Relaxed surfaces of LiInMg2Te4 (Pmn21)

Miller indices refer to the conventional cell with roughly a = 9.1 Å, b = 7.9 Å, c = 7.4 Å. A slab's termination, or an adsorbate's site, needn't be the most stable one. Unless it was free, the lattice is the bulk crystal's, which may come from another functional.

A (110) slab (4 In, 4 Li, 8 Mg and 16 Te atoms), relaxed in r2SCAN+rVV10:
32
Lattice="7.4227 0 0 0 12.022 0 0 0 25.2054" pbc="T T F"
Te 0.88 2.733 6.99
Te 4.624 11.83 7.482
Li 3.498 2.291 7.592
Mg 7.161 0.55 8.107
Te 0.893 6.983 8.455
Te 4.694 4.281 9.115
In 0.132 4.365 9.078
Mg 3.473 6.719 9.262
In 3.785 11.197 10.013
Te 0.974 11.117 10.094
Mg 0.068 8.534 10.613
Te 4.7 8.626 10.756
Te 0.99 3.43 11.599
Mg 3.797 3.394 11.619
Li 0.093 0.823 12.011
Te 4.75 0.825 12.086
Te 1.039 7.739 13.119
Li 3.804 7.741 13.194
Te 4.701 5.134 13.607
Mg 0.085 5.17 13.586
Te 0.989 11.96 14.449
Mg 3.779 0.03 14.592
Te 4.685 9.469 15.112
In 0.073 9.39 15.192
Mg 7.185 1.845 15.944
In 3.843 4.199 16.127
Te 0.982 4.283 16.09
Te 4.604 1.581 16.751
Mg 3.45 8.015 17.098
Li 7.209 6.273 17.613
Te 0.912 8.757 17.723
Te 4.592 5.831 18.215

A (110) slab (4 In, 4 Li, 8 Mg and 16 Te atoms), relaxed in r2SCAN+rVV10:
32
Lattice="7.4227 0 0 0 12.022 0 0 0 25.2835" pbc="T T F"
Te 0.903 11.209 6.946
Te 4.608 8.388 7.563
In 3.372 10.762 7.93
Mg 7.153 9.113 8.217
Te 0.855 3.545 8.309
Li 0.19 0.983 8.955
Te 4.762 0.772 9.222
Mg 3.319 3.154 9.166
Li 3.836 7.683 10.145
Te 1.032 7.703 10.199
Mg 0.145 4.988 10.484
Te 4.726 5.083 10.578
Te 1.019 11.989 11.526
Mg 3.831 11.974 11.767
In 0.098 9.413 12.208
Te 4.706 9.369 12.196
Te 0.994 4.302 13.087
In 3.809 4.258 13.076
Mg 0.119 1.697 13.516
Te 4.731 1.682 13.757
Te 1.015 8.588 14.706
Mg 3.856 8.683 14.8
Li 0.124 5.988 15.138
Te 4.744 5.969 15.085
Te 1.05 0.877 16.061
Mg 7.03 10.517 16.118
Li 3.902 0.666 16.328
Te 4.567 10.126 16.975
Mg 3.442 4.558 17.066
In 7.084 2.909 17.353
Te 0.897 5.283 17.72
Te 4.614 2.462 18.337

A (100) slab (4 In, 4 Li, 8 Mg and 16 Te atoms), relaxed in r2SCAN+rVV10 with the first 16 atoms held:
32
Lattice="7.4227 0 0 0 7.8354 0 0 0 30.3342" pbc="T T F"
Li 0.006 1.263 11.729
Te 4.675 1.287 11.729
Te 0.904 6.512 11.729
In 3.704 6.497 11.729
Te 0.913 2.6 13.97
Mg 3.709 2.602 13.991
Te 4.625 5.236 14.046
Mg 7.42 5.233 14.026
Te 4.615 1.324 16.288
In 7.416 1.338 16.288
Te 0.964 6.549 16.288
Li 3.717 6.573 16.288
Te 4.625 5.236 18.529
Te 0.913 2.6 18.605
Mg 3.709 2.602 18.585
Mg 7.42 5.233 18.55
Te 4.575 1.54 6.977
Te 0.828 6.442 7.011
Li 3.466 6.935 7.545
In 7.075 0.914 7.77
Mg 3.764 2.568 9.403
Te 4.618 5.247 9.411
Mg 0.015 5.253 9.379
Te 0.948 2.619 9.519
Te 4.678 1.297 20.856
Te 0.882 6.51 20.859
In 3.701 6.493 20.862
Li 0.071 1.321 21.016
Mg 3.283 2.905 22.637
Mg 7.192 4.663 22.594
Te 4.569 5.287 23.219
Te 0.803 2.362 23.432

A (010) slab (4 In, 4 Li, 8 Mg and 16 Te atoms), relaxed in r2SCAN+rVV10:
32
Lattice="7.4227 0 0 0 9.1178 0 0 0 27.4857" pbc="T T F"
Te 4.395 0 6.863
Te 4.594 4.559 7.167
Li 6.964 0 7.481
In 7.141 4.559 8.034
Mg 3.864 2.129 8.422
Mg 3.864 6.989 8.422
Te 0.98 2.185 8.52
Te 0.98 6.933 8.52
Te 4.696 2.306 11.115
Te 4.696 6.812 11.115
Mg 0.068 2.244 11.188
Mg 0.068 6.874 11.188
In 3.809 0 12.411
Te 1.03 4.559 12.429
Li 3.786 4.559 12.407
Te 1.002 0 12.503
Te 4.713 4.559 14.983
Li 0.075 0 15.079
Te 4.742 0 15.057
In 0.098 4.559 15.075
Mg 3.779 2.315 16.297
Mg 3.779 6.803 16.297
Te 0.985 2.253 16.371
Te 0.985 6.865 16.371
Te 4.692 2.374 18.966
Te 4.692 6.744 18.966
Mg 0.153 2.43 19.063
Mg 0.153 6.688 19.063
In 3.43 0 19.451
Li 3.253 4.559 20.005
Te 0.882 0 20.319
Te 0.683 4.559 20.622

A (230) slab (10 In, 10 Li, 20 Mg and 40 Te atoms), relaxed in r2SCAN+rVV10:
80
Lattice="7.4227 0 0 0 31.5244 0 0 0 25.7298" pbc="T T F"
Te 4.626 8.413 7.001
Te 4.622 0.583 7.148
Te 0.898 11.381 7.075
Te 0.891 3.381 7.168
Li 3.52 10.849 7.572
Mg 7.158 9.039 7.75
In 7.169 1.04 8.007
Mg 3.469 2.903 7.999
Te 4.477 28.026 9.06
Te 4.661 20.232 9.214
Te 0.922 15.275 9.319
Te 0.963 23.223 9.348
Te 0.985 7.234 9.418
In 3.798 7.324 9.374
In 0.155 12.593 9.437
Te 4.715 12.513 9.453
Mg 3.912 30.6 9.49
Te 1.006 30.724 9.547
Mg 0.069 4.628 9.573
Te 4.7 4.655 9.664
Li 3.613 22.716 9.746
Li 7.026 28.246 9.744
Mg 7.19 20.891 9.968
Mg 3.507 14.891 10.067
Mg 3.795 27.052 11.49
Te 0.988 19.06 11.644
In 3.798 19.193 11.592
Te 4.714 24.369 11.642
Te 4.683 0.661 11.686
Li 0.107 8.539 11.651
Te 4.76 8.538 11.724
Te 1.007 11.176 11.725
Mg 3.814 11.154 11.733
Mg 0.077 16.432 11.707
In 0.121 24.398 11.7
Te 1.022 3.221 11.783
Te 0.976 27.042 11.804
Mg 0.053 0.566 11.851
Li 3.802 3.277 11.884
Te 4.712 16.515 11.883
Te 1 7.158 13.847
Li 0.091 20.397 13.846
Te 4.734 20.452 13.947
Mg 3.765 23.107 13.879
Te 4.688 28.156 13.926
Mg 3.789 7.242 14.023
Mg 0.102 12.519 13.997
Te 4.718 12.498 14.005
Te 1.049 15.136 14.006
Te 0.972 23.013 14.044
In 3.832 30.8 14.03
In 0.087 4.481 14.138
Te 4.699 4.614 14.085
Li 3.818 15.135 14.079
Te 1.002 30.829 14.087
Mg 0.084 28.146 14.239
Mg 7.219 8.783 15.662
Mg 3.479 2.783 15.762
Li 7.325 0.957 15.984
Li 3.314 26.952 15.986
Te 0.989 19.019 16.066
Mg 3.781 19.046 16.156
Te 4.717 24.474 16.183
Mg 0.201 24.599 16.24
In 3.866 11.081 16.292
Te 1.004 11.16 16.276
Te 4.696 16.44 16.312
Te 4.675 0.45 16.382
Te 4.634 8.398 16.41
In 0.086 16.35 16.355
Te 0.95 3.441 16.516
Te 0.765 27.172 16.67
Mg 7.181 20.771 17.731
In 3.458 22.634 17.723
Mg 3.447 14.634 17.98
Li 7.232 12.824 18.158
Te 4.602 20.293 18.561
Te 0.91 23.09 18.582
Te 4.609 12.293 18.655
Te 0.914 15.261 18.729

A (120) slab (6 In, 6 Li, 12 Mg and 24 Te atoms), relaxed in r2SCAN+rVV10:
48
Lattice="7.4227 0 0 0 19.8477 0 0 0 24.5057" pbc="T T F"
Te 4.633 1.535 7.111
Te 0.907 4.3 7.433
Te 4.666 9.3 7.795
In 7.187 1.88 8.002
Mg 3.49 3.755 8.215
Te 0.968 12.272 8.256
Te 4.487 17.077 8.527
Mg 7.189 9.892 8.616
Li 3.617 11.715 8.6
Li 7.04 17.219 9.222
Mg 3.922 19.589 9.24
Te 1.017 19.704 9.301
Mg 0.075 5.286 9.954
Te 4.707 5.31 10.074
Te 1 7.886 10.071
In 3.814 8.015 10.054
Te 4.721 13.135 10.674
In 0.129 13.164 10.733
Mg 3.806 15.822 10.826
Te 0.987 15.779 11.131
Te 4.695 1.051 11.61
Mg 0.066 0.939 11.749
Te 1.03 3.591 11.965
Li 3.814 3.631 12.079
Li 0.103 8.935 12.426
Te 4.742 8.975 12.54
Mg 3.778 11.627 12.757
Te 0.983 11.515 12.895
Te 4.698 16.635 13.374
Mg 0.095 16.592 13.679
In 3.84 19.25 13.773
Te 1.009 19.278 13.832
Te 4.712 4.68 14.435
Te 0.996 7.256 14.431
In 0.103 4.551 14.452
Mg 3.786 7.28 14.552
Te 4.729 12.71 15.205
Mg 0.211 12.825 15.265
Li 3.328 15.194 15.283
Li 7.328 0.851 15.906
Mg 3.478 2.673 15.89
Te 0.775 15.337 15.979
Te 4.679 0.294 16.25
Mg 7.202 8.811 16.291
In 3.476 10.686 16.504
Te 0.954 3.266 16.71
Te 4.619 8.266 17.073
Te 0.921 11.031 17.395

A (210) slab (6 In, 6 Li, 12 Mg and 24 Te atoms), relaxed in r2SCAN+rVV10:
48
Lattice="7.4227 0 0 0 18.1303 0 0 0 23.6121" pbc="T T F"
Te 0.883 3.383 6.903
Te 0.835 7.972 6.878
Te 0.826 12.519 6.976
Te 0.828 17.028 7.046
Li 3.437 12.448 7.611
Mg 3.29 7.96 7.821
Mg 3.374 17.036 7.938
In 3.309 3.485 7.991
Li 0.189 5.73 8.248
Mg 0.188 10.183 8.336
Mg 0.134 1.206 8.447
In 0.117 14.697 8.465
Te 4.724 1.199 8.617
Te 4.777 5.722 8.601
Te 4.735 10.199 8.56
Te 4.672 14.724 8.556
Te 1.033 5.673 10.971
Te 1.07 1.208 11.086
Te 0.999 10.214 11.068
Te 0.994 14.781 11.149
In 3.798 10.183 11.189
Mg 3.791 14.692 11.203
Li 3.841 1.183 11.288
Mg 3.83 5.73 11.283
Mg 0.119 7.921 12.329
Li 0.129 12.468 12.325
In 0.086 3.468 12.423
Mg 0.08 17.089 12.409
Te 4.711 3.436 12.545
Te 4.781 12.443 12.526
Te 4.706 16.999 12.464
Te 4.745 7.978 12.641
Te 1.066 7.928 15.011
Te 1.013 12.452 14.995
Te 1.024 3.451 15.052
Te 0.961 17.056 15.057
In 3.828 17.084 15.147
Mg 3.845 12.445 15.165
Mg 3.9 3.467 15.276
Li 3.901 7.92 15.364
In 7.02 10.165 15.621
Mg 7.086 14.745 15.674
Mg 7.001 5.691 15.791
Li 7.148 1.203 16.001
Te 4.537 1.131 16.636
Te 4.539 14.753 16.566
Te 4.546 5.679 16.734
Te 4.594 10.267 16.709

A (100) slab (8 In, 8 Li, 16 Mg and 32 Te atoms), relaxed in r2SCAN+rVV10:
64
Lattice="7.4227 0 0 0 15.6708 0 0 0 32.6516" pbc="T T F"
Te 0.814 10.136 6.987
Te 4.604 13.054 7.166
Mg 3.265 10.742 7.801
Mg 7.204 12.435 7.837
Te 4.527 1.42 9.207
Te 0.905 6.269 9.256
Li 0.176 8.942 9.349
Te 0.951 14.336 9.471
In 3.808 14.454 9.457
Te 4.747 9.135 9.557
Li 7.15 1.11 9.758
In 3.358 6.831 10.154
Mg 3.742 2.483 11.601
Te 0.932 2.604 11.733
Mg 0.078 5.273 11.695
Te 0.977 10.427 11.666
Mg 3.785 10.532 11.832
Mg 0.079 13.096 11.809
Te 4.698 13.142 11.804
Te 4.689 5.153 11.867
In 0.028 1.347 14.05
Te 4.652 1.349 14.002
Te 1.035 6.556 13.997
In 0.076 9.188 14.005
Li 3.796 6.544 14.111
Te 4.69 9.144 14.063
Te 1.023 14.397 14.084
Li 3.78 14.429 14.061
Mg 3.757 2.595 16.315
Mg 0.082 5.245 16.28
Te 4.706 5.225 16.33
Te 0.995 10.446 16.322
Mg 0.046 13.076 16.337
Te 4.676 13.064 16.288
Te 0.964 2.607 16.364
Mg 3.794 10.426 16.372
Li 0.085 9.127 18.541
Li 0.068 1.241 18.591
Te 4.734 1.274 18.567
Te 0.979 6.527 18.588
In 3.787 6.483 18.646
Te 0.94 14.321 18.649
In 3.739 14.324 18.602
Te 4.746 9.115 18.655
Te 0.987 2.529 20.848
Mg 3.79 2.575 20.842
Mg 0.074 5.139 20.82
Te 0.977 10.517 20.784
Te 4.644 13.067 20.919
Te 4.688 5.243 20.986
Mg 3.789 10.398 20.956
Mg 0.03 13.188 21.05
In 7.07 8.84 22.498
Li 3.439 14.56 22.893
Te 1.036 6.536 23.095
In 0.096 1.217 23.194
Te 4.662 1.335 23.18
Li 3.888 6.729 23.303
Te 4.616 9.401 23.395
Te 0.816 14.251 23.445
Mg 3.492 3.235 24.815
Mg 6.977 4.929 24.85
Te 0.893 2.617 25.486
Te 4.525 5.534 25.665
